Relaxed structures: Fm-3m Pt(111) on Pnma YAlO3(100)

11 cells of Pt(111) on 2 of YAlO3(100), with [2-31] along [010]; the film is strained by +4.7% and −1.5% in the plane and −1.9% along its normal. The learned potential PET-MAD placed the film on the substrate, for up to three pairs of terminations. DFT then relaxed up to 6 Å on each side of the interface, with the rest of the substrate held and the rest of the film rigid, and the same atoms of each slab alone.

The interface (Al28O84Pt66Y28), relaxed in r2SCAN+rVV10:
206
Lattice="0 7.3587 0 -10.336 0 0 0 0 44.8" pbc="T T F"
O -6.817 0.122 6.955
O -1.649 0.122 6.955
O -6.818 3.56 6.954
O -1.65 3.56 6.954
Y -7.61 5.521 7.608
Y -2.442 5.521 7.608
O -9.906 1.84 7.676
O -4.738 1.84 7.676
O -5.383 5.519 7.881
O -0.215 5.519 7.881
Al -5.29 0.093 7.957
Al -0.122 0.093 7.957
Y -7.716 1.843 8.035
Y -2.548 1.843 8.035
Al -5.291 3.587 7.956
Al -0.123 3.587 7.956
O -8.835 3.975 8.913
O -3.667 3.975 8.913
O -8.834 7.061 8.915
O -3.666 7.061 8.915
O -6.205 0.306 9.513
O -1.037 0.306 9.513
O -6.207 3.371 9.511
O -1.039 3.371 9.511
Y -10.219 5.519 10.223
Y -5.051 5.519 10.223
O -8.184 1.84 10.402
O -3.016 1.84 10.402
Al -7.756 0.017 10.512
Al -2.588 0.017 10.512
Al -7.756 3.662 10.513
Al -2.588 3.662 10.513
O -7.33 5.519 10.596
O -2.162 5.519 10.596
Y -5.219 1.84 10.841
Y -0.051 1.84 10.841
O -9.259 4.005 11.636
O -4.091 4.005 11.636
O -9.258 7.032 11.636
O -4.09 7.032 11.636
O -6.686 0.322 12.095
O -1.518 0.322 12.095
O -6.686 3.357 12.095
O -1.518 3.357 12.095
Y -7.813 5.519 12.917
Y -2.645 5.519 12.917
O -9.907 1.84 13.082
O -4.739 1.84 13.082
Al -5.168 0 13.193
Al 0 0 13.193
Al -5.168 3.679 13.193
Al 0 3.679 13.193
O -5.597 5.519 13.304
O -0.429 5.519 13.304
Y -7.691 1.84 13.47
Y -2.523 1.84 13.47
O -8.818 4.001 14.291
O -3.65 4.001 14.291
O -8.818 7.037 14.291
O -3.65 7.037 14.291
O -6.234 0.322 14.749
O -1.066 0.322 14.749
O -6.234 3.357 14.749
O -1.066 3.357 14.749
Y -10.275 5.519 15.571
Y -5.107 5.519 15.571
O -8.181 1.84 15.736
O -3.013 1.84 15.736
Al -7.752 0 15.847
Al -2.584 0 15.847
Al -7.752 3.679 15.847
Al -2.584 3.679 15.847
O -7.323 5.519 15.958
O -2.155 5.519 15.958
Y -5.229 1.84 16.124
Y -0.061 1.84 16.124
O -9.27 4.001 16.945
O -4.102 4.001 16.945
O -9.27 7.037 16.945
O -4.102 7.037 16.945
O -6.686 0.322 17.404
O -1.518 0.322 17.404
O -6.686 3.357 17.404
O -1.518 3.357 17.404
Y -7.813 5.519 18.225
Y -2.645 5.519 18.225
O -9.907 1.84 18.39
O -4.739 1.84 18.39
Al -5.168 0 18.501
Al 0 0 18.501
Al -5.168 3.679 18.501
Al 0 3.679 18.501
O -5.597 5.519 18.613
O -0.429 5.519 18.613
Y -7.691 1.84 18.778
Y -2.523 1.84 18.778
O -8.81 3.997 19.587
O -3.643 4 19.595
O -8.809 7.038 19.581
O -3.64 7.038 19.588
O -6.228 0.317 20.077
O -1.066 0.32 20.084
O -6.231 3.366 20.07
O -1.064 3.362 20.084
Y -5.109 5.517 20.845
Y -10.285 5.508 20.869
O -8.162 1.835 21.044
O -3.005 1.841 21.065
Al -7.751 3.671 21.162
Al -2.58 3.684 21.183
Al -7.757 7.357 21.15
Al -2.59 7.357 21.167
O -7.328 5.518 21.27
O -2.158 5.522 21.296
Y -5.247 1.859 21.449
Y -0.069 1.838 21.463
O -9.287 3.948 22.189
O -4.116 3.997 22.207
O -9.296 7.074 22.174
O -4.135 7.061 22.188
O -6.716 0.308 22.795
O -1.554 0.305 22.826
O -1.53 3.341 22.815
O -6.694 3.366 22.783
Y -7.78 5.49 23.542
Y -2.572 5.555 23.614
O -4.878 1.875 23.724
Al -5.105 3.771 23.735
Al -10.283 7.266 23.717
Al -5.136 7.295 23.693
O -10.016 1.806 23.757
Al -10.255 3.711 23.752
O -0.386 5.485 23.791
O -5.623 5.529 23.918
Y -7.779 1.78 24.223
Y -2.668 1.853 24.189
O -8.65 3.802 24.679
O -8.788 7.059 24.72
O -3.677 7.214 24.73
O -3.572 3.949 24.75
Pt -4.166 0.159 26.733
Pt -8.16 3.694 26.691
Pt -0.55 4.238 26.725
Pt -3.273 4.717 26.724
Pt -6.121 5.57 26.748
Pt -9.02 6.391 26.694
Pt -1.379 6.895 26.704
Pt -6.942 0.822 26.771
Pt -9.903 1.606 26.837
Pt -5.362 2.941 26.756
Pt -2.246 2.141 26.89
Pt -7.702 5.179 28.935
Pt -2.972 6.391 28.941
Pt -8.588 0.484 29.014
Pt -3.954 1.793 28.952
Pt -6.817 2.524 28.969
Pt -9.589 3.143 29.029
Pt -4.876 4.445 29.006
Pt -0.126 5.819 28.957
Pt -5.739 7.125 28.994
Pt -1.093 1.065 29.082
Pt -2.024 3.788 29.052
Pt -10.168 0.032 31.21
Pt -2.708 0.694 31.174
Pt -5.509 1.39 31.158
Pt -8.307 2.055 31.2
Pt -0.799 2.716 31.231
Pt -3.627 3.37 31.191
Pt -6.452 4.079 31.197
Pt -9.239 4.738 31.167
Pt -1.725 5.41 31.195
Pt -4.542 6.047 31.193
Pt -7.353 6.734 31.18
Pt -4.259 0.308 33.38
Pt -7.078 0.977 33.38
Pt -9.897 1.646 33.38
Pt -2.38 2.315 33.38
Pt -5.199 2.984 33.38
Pt -8.017 3.653 33.38
Pt -0.5 4.322 33.38
Pt -3.319 4.991 33.38
Pt -6.138 5.66 33.38
Pt -8.957 6.329 33.38
Pt -1.44 6.997 33.38
Pt -8.656 0.573 35.58
Pt -1.139 1.242 35.58
Pt -3.958 1.911 35.58
Pt -6.777 2.579 35.58
Pt -9.595 3.249 35.58
Pt -2.078 3.918 35.58
Pt -4.897 4.586 35.58
Pt -7.716 5.255 35.58
Pt -0.199 5.924 35.58
Pt -3.018 6.593 35.58
Pt -5.837 7.262 35.58
Pt -10.234 0.179 37.817
Pt -2.717 0.848 37.817
Pt -5.536 1.517 37.817
Pt -8.355 2.186 37.817
Pt -0.838 2.855 37.817
Pt -3.657 3.524 37.817
Pt -6.476 4.193 37.817
Pt -9.295 4.862 37.817
Pt -1.778 5.531 37.817
Pt -4.596 6.2 37.817
Pt -7.415 6.869 37.817

The strained slab of Fm-3m Pt(111) alone (Pt66), relaxed in r2SCAN+rVV10:
66
Lattice="0 7.3587 0 -10.336 0 0 0 0 25.6" pbc="T T F"
Pt -4.208 0.157 7.308
Pt -7.028 0.825 7.309
Pt -9.849 1.498 7.309
Pt -2.332 2.167 7.308
Pt -5.149 2.833 7.309
Pt -7.965 3.501 7.31
Pt -0.453 4.173 7.309
Pt -3.271 4.842 7.308
Pt -6.087 5.509 7.309
Pt -8.91 6.179 7.31
Pt -1.391 6.849 7.309
Pt -8.601 0.438 9.534
Pt -1.084 1.107 9.535
Pt -3.902 1.774 9.535
Pt -6.721 2.443 9.535
Pt -9.54 3.114 9.534
Pt -2.024 3.782 9.535
Pt -4.842 4.45 9.535
Pt -7.661 5.12 9.534
Pt -0.144 5.79 9.535
Pt -2.963 6.457 9.536
Pt -5.782 7.126 9.535
Pt -10.178 0.032 11.717
Pt -2.66 0.7 11.717
Pt -5.48 1.369 11.716
Pt -8.299 2.039 11.716
Pt -0.781 2.707 11.717
Pt -3.6 3.376 11.717
Pt -6.42 4.045 11.717
Pt -9.238 4.714 11.716
Pt -1.721 5.383 11.717
Pt -4.54 6.052 11.717
Pt -7.359 6.721 11.716
Pt -4.245 0.294 13.902
Pt -7.064 0.964 13.902
Pt -9.883 1.632 13.902
Pt -2.365 2.301 13.902
Pt -5.184 2.97 13.902
Pt -8.003 3.639 13.902
Pt -0.486 4.308 13.902
Pt -3.305 4.977 13.902
Pt -6.124 5.646 13.902
Pt -8.943 6.315 13.902
Pt -1.426 6.984 13.902
Pt -8.642 0.559 16.102
Pt -1.125 1.228 16.102
Pt -3.943 1.897 16.102
Pt -6.762 2.566 16.102
Pt -9.581 3.235 16.102
Pt -2.064 3.904 16.102
Pt -4.883 4.573 16.102
Pt -7.702 5.242 16.102
Pt -0.185 5.911 16.102
Pt -3.004 6.58 16.102
Pt -5.823 7.249 16.102
Pt -10.22 0.166 18.339
Pt -2.703 0.835 18.339
Pt -5.522 1.504 18.339
Pt -8.341 2.173 18.339
Pt -0.824 2.842 18.339
Pt -3.643 3.511 18.339
Pt -6.462 4.18 18.339
Pt -9.28 4.849 18.339
Pt -1.763 5.518 18.339
Pt -4.582 6.187 18.339
Pt -7.401 6.856 18.339
